Relaxed structures: F-43m AlAs(110) on Pnma Sb2S3(100)

2 cells of AlAs(110) on 1 of Sb2S3(100), with [1-10] along [010]; the film is strained by −1.0% and −4.2% in the plane and +1.4% along its normal. The learned potential PET-MAD placed the film on the substrate, for up to three pairs of terminations. DFT then relaxed up to 6 Å on each side of the interface, with the rest of the substrate held and the rest of the film rigid, and the same atoms of each slab alone.

The strained slab of F-43m AlAs(110) alone (18 Al and 18 As atoms), relaxed in r2SCAN+rVV10:
36
Lattice="3.8389 0 0 0 11.2201 0 0 0 30.24" pbc="T T F"
As 0.966 4.888 6.743
As 0.966 10.498 6.743
Al 2.885 0.487 7.459
Al 2.885 6.097 7.459
Al 0.966 3.747 8.921
Al 0.967 9.357 8.922
As 2.886 2.282 9.057
As 2.886 7.892 9.057
As 0.967 5.049 11.028
As 0.967 10.659 11.028
Al 2.886 0.905 11.082
Al 2.886 6.515 11.082
As 2.886 2.274 13.087
Al 0.966 3.725 13.088
As 2.886 7.884 13.087
Al 0.966 9.335 13.088
Al 2.885 0.92 15.118
As 0.967 5.079 15.118
Al 2.885 6.53 15.118
As 0.967 10.689 15.118
As 2.886 2.274 17.149
Al 0.966 3.725 17.149
As 2.886 7.884 17.149
Al 0.966 9.335 17.149
Al 2.888 0.897 19.149
Al 2.888 6.507 19.149
As 0.969 5.045 19.203
As 0.969 10.655 19.203
As 2.891 2.275 21.168
As 2.891 7.885 21.168
Al 0.972 3.737 21.311
Al 0.972 9.347 21.311
Al 2.885 0.466 22.754
Al 2.885 6.076 22.754
As 0.967 4.882 23.479
As 0.967 10.492 23.479
